Relaxed structures from a DFT study of trisilylamine adsorbed on a free monolayer of MoS2

They can include metastable forms and reference structures, such as a clean host or a free molecule. Learned potentials proposed many of the starting structures, and made any amorphous part.

A slab (H9Mo16NS32Si3), relaxed in r2SCAN+rVV10 with the first atom held:
61
Lattice="12.6927 0 0 -6.3464 10.9922 0 0 0 24" pbc="T T F"
S 1.587 0.916 5
S 4.759 0.916 5
S 7.931 0.915 4.998
S 11.107 0.915 4.998
S 0.001 3.662 5
S 3.173 3.662 5.003
S 6.344 3.662 5.001
S 9.519 3.662 4.997
S -1.585 6.409 4.994
S 1.587 6.409 5.001
S 4.758 6.409 5
S 7.93 6.409 4.994
S -3.173 9.161 4.994
S 0 9.159 4.997
S 3.173 9.157 4.998
S 6.345 9.159 4.996
Mo -3.173 7.326 6.545
Mo 0 1.83 6.556
Mo 3.173 1.83 6.558
Mo 6.346 1.83 6.556
Mo 9.519 1.83 6.552
Mo -1.587 4.578 6.552
Mo 1.586 4.579 6.558
Mo 4.76 4.579 6.558
Mo 7.933 4.578 6.552
Mo 0 7.327 6.553
Mo 3.173 7.327 6.556
Mo 6.346 7.327 6.552
Mo -4.761 10.074 6.552
Mo -1.587 10.074 6.552
Mo 1.587 10.075 6.552
Mo 4.759 10.075 6.552
S 1.586 0.911 8.112
S 4.76 0.911 8.112
S 7.934 0.914 8.11
S 11.105 0.914 8.109
S -0.003 3.663 8.112
S 3.173 3.662 8.113
S 6.349 3.663 8.112
S 9.519 3.661 8.107
S -1.591 6.412 8.103
S 1.584 6.412 8.112
S 4.761 6.412 8.112
S 7.936 6.413 8.103
S -3.174 9.154 8.103
S 0 9.159 8.107
S 3.173 9.16 8.109
S 6.345 9.159 8.107
H -1.965 5.054 10.943
H 8.291 5.053 10.931
H -0.604 7.415 10.938
H 6.927 7.411 10.933
H -4.548 9.522 10.927
H -1.824 9.525 10.941
N -3.186 7.33 11.437
Si -3.187 5.596 11.586
Si -4.687 8.198 11.581
Si -1.684 8.197 11.588
H 9.498 5.165 13.009
H -1.311 8.411 13.011
H 7.629 8.419 13.003

A slab (H9Mo16NS32Si3), relaxed in r2SCAN+rVV10 with the first atom held:
61
Lattice="12.6927 0 0 -6.3464 10.9922 0 0 0 24" pbc="T T F"
S 1.587 0.916 5
S 4.761 0.915 5.002
S 7.933 0.915 5.004
S 11.105 0.915 5.002
S 0 3.663 5.001
S 3.174 3.663 5.001
S 6.347 3.663 5.002
S 9.519 3.662 5.002
S -1.586 6.411 5
S 1.586 6.411 5.001
S 4.759 6.411 4.999
S 7.934 6.41 4.999
S -3.172 9.16 5
S 0 9.16 5.002
S 3.173 9.161 5.002
S 6.346 9.159 4.999
Mo 0 1.831 6.556
Mo 3.174 1.831 6.556
Mo 6.347 1.831 6.559
Mo 9.52 1.831 6.559
Mo -1.586 4.579 6.556
Mo 1.587 4.579 6.556
Mo 4.76 4.579 6.556
Mo 7.934 4.579 6.557
Mo -3.172 7.327 6.554
Mo 0 7.327 6.556
Mo 3.173 7.328 6.555
Mo 6.346 7.327 6.554
Mo -4.76 10.076 6.554
Mo -1.587 10.076 6.557
Mo 1.587 10.075 6.559
Mo 4.76 10.075 6.557
S 1.588 0.917 8.11
S 4.759 0.915 8.114
S 7.933 0.915 8.114
S 11.108 0.914 8.114
S 0 3.663 8.112
S 3.173 3.663 8.112
S 6.347 3.665 8.114
S 9.52 3.664 8.114
S -1.585 6.41 8.11
S 1.587 6.411 8.112
S 4.758 6.411 8.109
S 7.934 6.413 8.109
S -3.175 9.159 8.109
S -0.001 9.159 8.114
S 3.174 9.158 8.114
S 6.348 9.157 8.108
H 6.511 6.099 10.883
H -2.211 8.1 10.891
H -5.935 10.539 10.89
H 5.328 8.223 11.045
H -3.503 10.501 11.046
H -3.461 6.014 11.059
N 7.917 8.247 11.475
Si -3.278 7.374 11.622
Si 6.412 7.385 11.614
Si -4.77 9.981 11.617
H 6.075 7.085 13.031
H -2.855 7.238 13.041
H -4.856 10.42 13.035

A slab (H9Mo16NS32Si3), relaxed in r2SCAN+rVV10 with the first atom held:
61
Lattice="12.6927 0 0 -6.3464 10.9922 0 0 0 24" pbc="T T F"
S 1.587 0.916 5
S 4.765 0.917 4.996
S 7.938 0.919 5.001
S 11.11 0.918 5.003
S 0.004 3.665 5.001
S 3.174 3.664 4.993
S 6.353 3.664 4.992
S 9.527 3.664 4.999
S -1.582 6.413 4.998
S 1.59 6.414 4.996
S 4.764 6.418 4.993
S 7.937 6.416 4.995
S -3.17 9.163 4.998
S 0.005 9.163 4.998
S 3.177 9.166 4.999
S 6.35 9.163 5.001
Mo 3.177 1.832 6.55
Mo 4.764 4.582 6.543
Mo 7.939 4.583 6.549
Mo 3.176 7.331 6.55
Mo 0.004 1.834 6.558
Mo 6.349 1.835 6.553
Mo 9.523 1.835 6.557
Mo -1.581 4.582 6.556
Mo 1.592 4.583 6.554
Mo -3.168 7.33 6.552
Mo 0.004 7.33 6.552
Mo 6.35 7.329 6.553
Mo -4.756 10.077 6.556
Mo -1.583 10.078 6.552
Mo 1.59 10.079 6.556
Mo 4.764 10.078 6.558
S 1.593 0.918 8.111
S 4.762 0.917 8.107
S 7.934 0.92 8.113
S 11.11 0.918 8.113
S 0.007 3.668 8.113
S 3.184 3.664 8.1
S 6.349 3.673 8.1
S 9.522 3.668 8.11
S -1.582 6.415 8.109
S 1.591 6.417 8.107
S 4.759 6.409 8.101
S 7.94 6.412 8.106
S -3.168 9.161 8.109
S 0.003 9.162 8.109
S 3.176 9.16 8.111
S 6.35 9.159 8.113
H 5.675 2.2 10.778
H 2.303 5.043 10.778
H 6.44 6.561 10.757
H 7.328 3.913 11.303
H 2.959 2.768 11.352
H 4.148 7.124 11.357
N 4.815 4.602 11.501
Si 6.005 3.344 11.663
Si 3.132 4.206 11.68
Si 5.313 6.259 11.672
H 6.073 2.836 13.059
H 2.664 4.434 13.073
H 5.759 6.553 13.06

A slab (H9Mo16NS32Si3), relaxed in r2SCAN+rVV10 with the first atom held:
61
Lattice="12.6927 0 0 -6.3464 10.9922 0 0 0 24" pbc="T T F"
S 1.587 0.916 5
S 4.76 0.919 5.002
S 7.932 0.917 5
S 11.107 0.915 4.999
S 0.002 3.666 5
S 3.174 3.666 5.004
S 6.345 3.664 5.005
S 9.518 3.666 5
S -1.585 6.413 5
S 1.588 6.414 5.004
S 4.76 6.413 5.006
S 7.931 6.412 5.003
S -3.174 9.161 5
S 0.001 9.161 5
S 3.175 9.159 5.003
S 6.347 9.16 5.004
Mo -0.001 1.833 6.554
Mo 3.172 1.833 6.557
Mo 6.346 1.832 6.559
Mo 9.521 1.833 6.553
Mo -1.586 4.581 6.554
Mo 1.586 4.582 6.559
Mo 4.76 4.58 6.561
Mo 7.933 4.58 6.559
Mo -3.173 7.328 6.555
Mo 0 7.33 6.557
Mo 3.173 7.329 6.561
Mo 6.347 7.329 6.561
Mo -4.759 10.077 6.558
Mo -1.587 10.077 6.554
Mo 1.588 10.078 6.555
Mo 4.76 10.077 6.558
S 1.584 0.919 8.11
S 4.757 0.914 8.114
S 7.938 0.917 8.108
S 11.106 0.918 8.111
S -0.001 3.664 8.111
S 3.172 3.664 8.115
S 6.347 3.663 8.117
S 9.521 3.664 8.111
S -1.587 6.411 8.11
S 1.584 6.414 8.116
S 4.76 6.413 8.117
S 7.936 6.413 8.115
S -3.17 9.158 8.109
S -0.001 9.165 8.108
S 3.172 9.163 8.115
S 6.348 9.163 8.116
H -3.715 10.645 10.699
H -0.207 7.68 10.81
H 6.408 1.137 10.856
H 1.269 10.021 10.975
H -2.626 7.782 11.087
Si -1.316 8.237 11.622
N -1.283 9.973 11.563
Si 0.212 10.855 11.6
Si -2.777 10.82 11.835
H 3.88 1.268 12.008
H 6.977 0.188 12.99
H -1.181 7.729 13.013
H -3.448 10.315 13.062
